Relaxed surfaces of MoRu2 (P63/mmc)

Miller indices refer to the conventional cell with roughly a = 2.7 Å, c = 13.2 Å. A slab's termination, or an adsorbate's site, needn't be the most stable one. Unless it was free, the lattice is the bulk crystal's, which may come from another functional.

A (0001) slab (2 Mo and 4 Ru atoms), relaxed in r2SCAN:
6
Lattice="2.7405 0 0 -1.3703 2.3734 0 0 0 25.5202" pbc="T T F"
Ru 0 1.582 7.391
Mo 1.37 0.791 9.44
Ru 0 1.582 11.717
Ru 1.37 0.791 13.803
Mo 0 1.582 16.081
Ru 1.37 0.791 18.129

A (0001) slab with N added as an adsorbate (14 Mo, 1 N and 28 Ru atoms), relaxed in r2SCAN with the first 21 atoms held:
43
Lattice="-1.3703 7.1201 0 -6.8513 2.3734 0 0 0 25.5202" pbc="T T F"
Ru -2.741 1.582 6.141
Ru -6.851 3.956 6.141
Ru -4.111 3.956 6.141
Ru -1.37 3.956 6.141
Ru -5.481 6.329 6.141
Ru -2.741 6.329 6.141
Ru -6.851 8.702 6.141
Mo -1.37 0.791 8.19
Mo -5.481 3.164 8.19
Mo -2.741 3.164 8.19
Mo -6.851 5.538 8.19
Mo -4.111 5.538 8.19
Mo -1.37 5.538 8.19
Mo -5.481 7.911 8.19
Ru -2.741 1.582 10.467
Ru -6.851 3.956 10.467
Ru -4.111 3.956 10.467
Ru -1.37 3.956 10.467
Ru -5.481 6.329 10.467
Ru -2.741 6.329 10.467
Ru -6.851 8.702 10.467
Ru -1.369 0.784 12.554
Ru -5.482 3.163 12.559
Ru -2.739 3.166 12.566
Ru -6.855 5.536 12.566
Ru -4.117 5.537 12.554
Ru -1.369 5.533 12.566
Ru -5.478 7.914 12.554
Mo -2.726 1.572 14.809
Mo -6.857 3.934 14.819
Mo -4.125 3.966 14.819
Mo -5.484 6.343 14.809
Mo -2.755 6.316 14.808
Mo -6.834 8.704 14.819
Mo -1.371 3.952 14.863
Ru -1.371 0.71 16.872
Ru -5.482 3.16 16.877
Ru -4.179 5.572 16.871
Ru -5.416 7.946 16.871
Ru -2.82 3.139 16.971
Ru -6.795 5.476 16.971
Ru -1.349 5.612 16.972
N -1.371 3.951 17.904

A (0001) slab with N added as an adsorbate (14 Mo, 1 N and 28 Ru atoms), relaxed in r2SCAN with the first 21 atoms held:
43
Lattice="-1.3703 7.1201 0 -6.8513 2.3734 0 0 0 25.5202" pbc="T T F"
Ru -2.741 1.582 6.141
Ru -6.851 3.956 6.141
Ru -4.111 3.956 6.141
Ru -1.37 3.956 6.141
Ru -5.481 6.329 6.141
Ru -2.741 6.329 6.141
Ru -6.851 8.702 6.141
Mo -1.37 0.791 8.19
Mo -5.481 3.164 8.19
Mo -2.741 3.164 8.19
Mo -6.851 5.538 8.19
Mo -4.111 5.538 8.19
Mo -1.37 5.538 8.19
Mo -5.481 7.911 8.19
Ru -2.741 1.582 10.467
Ru -6.851 3.956 10.467
Ru -4.111 3.956 10.467
Ru -1.37 3.956 10.467
Ru -5.481 6.329 10.467
Ru -2.741 6.329 10.467
Ru -6.851 8.702 10.467
Ru -1.365 0.786 12.569
Ru -5.488 3.162 12.569
Ru -2.741 3.164 12.565
Ru -6.847 5.528 12.57
Ru -4.105 5.547 12.57
Ru -1.369 5.545 12.569
Ru -5.492 7.912 12.57
Mo -2.714 1.576 14.759
Mo -4.13 3.936 14.759
Mo -1.378 3.982 14.759
Mo -5.481 6.329 14.792
Mo -6.855 3.974 14.868
Mo -2.755 6.317 14.868
Mo -6.833 8.696 14.868
Ru -2.741 3.164 16.854
Ru -4.167 5.495 16.854
Ru -6.86 5.608 16.854
Ru -5.416 7.884 16.854
Ru -1.409 0.846 17.016
Ru -5.415 3.171 17.016
Ru -1.398 5.477 17.016
N 0 0 17.99

A (0001) slab with O added as an adsorbate (14 Mo, 1 O and 28 Ru atoms), relaxed in r2SCAN with the first 21 atoms held:
43
Lattice="-1.3703 7.1201 0 -6.8513 2.3734 0 0 0 25.5202" pbc="T T F"
Ru -2.741 1.582 6.141
Ru -6.851 3.956 6.141
Ru -4.111 3.956 6.141
Ru -1.37 3.956 6.141
Ru -5.481 6.329 6.141
Ru -2.741 6.329 6.141
Ru -6.851 8.702 6.141
Mo -1.37 0.791 8.19
Mo -5.481 3.164 8.19
Mo -2.741 3.164 8.19
Mo -6.851 5.538 8.19
Mo -4.111 5.538 8.19
Mo -1.37 5.538 8.19
Mo -5.481 7.911 8.19
Ru -2.741 1.582 10.467
Ru -6.851 3.956 10.467
Ru -4.111 3.956 10.467
Ru -1.37 3.956 10.467
Ru -5.481 6.329 10.467
Ru -2.741 6.329 10.467
Ru -6.851 8.702 10.467
Ru -1.371 0.787 12.554
Ru -5.481 3.164 12.557
Ru -2.738 3.164 12.566
Ru -6.853 5.54 12.567
Ru -4.114 5.54 12.554
Ru -1.371 5.535 12.566
Ru -5.477 7.912 12.554
Mo -2.728 1.578 14.821
Mo -6.854 3.945 14.817
Mo -4.118 3.963 14.817
Mo -5.484 6.34 14.821
Mo -2.749 6.319 14.821
Mo -6.841 8.704 14.817
Mo -1.37 3.954 14.862
Ru -1.364 0.708 16.874
Ru -5.481 3.164 16.861
Ru -4.185 5.573 16.874
Ru -5.413 7.956 16.875
Ru -2.831 3.138 16.969
Ru -6.784 5.47 16.968
Ru -1.346 5.628 16.969
O -1.369 3.954 18.005

A (0001) slab with O added as an adsorbate (14 Mo, 1 O and 28 Ru atoms), relaxed in r2SCAN with the first 21 atoms held:
43
Lattice="-1.3703 7.1201 0 -6.8513 2.3734 0 0 0 25.5202" pbc="T T F"
Ru -2.741 1.582 6.141
Ru -6.851 3.956 6.141
Ru -4.111 3.956 6.141
Ru -1.37 3.956 6.141
Ru -5.481 6.329 6.141
Ru -2.741 6.329 6.141
Ru -6.851 8.702 6.141
Mo -1.37 0.791 8.19
Mo -5.481 3.164 8.19
Mo -2.741 3.164 8.19
Mo -6.851 5.538 8.19
Mo -4.111 5.538 8.19
Mo -1.37 5.538 8.19
Mo -5.481 7.911 8.19
Ru -2.741 1.582 10.467
Ru -6.851 3.956 10.467
Ru -4.111 3.956 10.467
Ru -1.37 3.956 10.467
Ru -5.481 6.329 10.467
Ru -2.741 6.329 10.467
Ru -6.851 8.702 10.467
Ru -1.362 0.786 12.573
Ru -5.489 3.16 12.573
Ru -2.741 3.164 12.553
Ru -6.848 5.527 12.569
Ru -4.103 5.547 12.569
Ru -1.37 5.547 12.573
Ru -5.493 7.914 12.569
Mo -2.713 1.572 14.762
Mo -4.133 3.937 14.762
Mo -1.375 3.984 14.762
Mo -5.481 6.329 14.787
Mo -6.851 3.971 14.881
Mo -2.754 6.322 14.881
Mo -6.838 8.694 14.881
Ru -2.741 3.164 16.828
Ru -4.182 5.476 16.855
Ru -6.869 5.63 16.855
Ru -5.392 7.881 16.855
Ru -1.416 0.859 17.023
Ru -5.399 3.17 17.023
Ru -1.406 5.464 17.023
O 0 0 18.113
